Relaxed surfaces of CaTaN2 (R-3m)

Miller indices refer to the conventional cell with roughly a = 3.1 Å, c = 16.6 Å. A slab's termination, or an adsorbate's site, needn't be the most stable one. Unless it was free, the lattice is the bulk crystal's, which may come from another functional.

A (10-14) slab (7 Ca, 14 N and 7 Ta atoms), relaxed in PBEsol:
28
Lattice="3.1429 0 0 0 6.6013 0 0 0 28.8801" pbc="T T F"
Ca 1.571 2.072 7.49
N 0 4.024 7.54
N 0 0.244 7.667
Ta 1.571 5.395 7.835
N 1.571 5.42 9.782
Ta 0 0.405 9.945
N 1.571 1.835 9.899
Ca 0 3.553 9.93
N 0 0.294 12.096
Ta 1.571 1.776 12.113
Ca 1.571 5.107 12.163
N 0 3.287 12.311
N 1.571 1.837 14.33
Ca 0 0 14.44
Ta 0 3.301 14.44
N 1.571 4.764 14.55
N 0 3.314 16.569
Ca 1.571 1.494 16.717
Ta 1.571 4.825 16.767
N 0 6.307 16.784
Ta 0 6.196 18.935
Ca 0 3.048 18.95
N 1.571 4.766 18.981
N 1.571 1.181 19.098
Ta 1.571 1.206 21.046
N 0 6.358 21.213
N 0 2.577 21.34
Ca 1.571 4.529 21.39
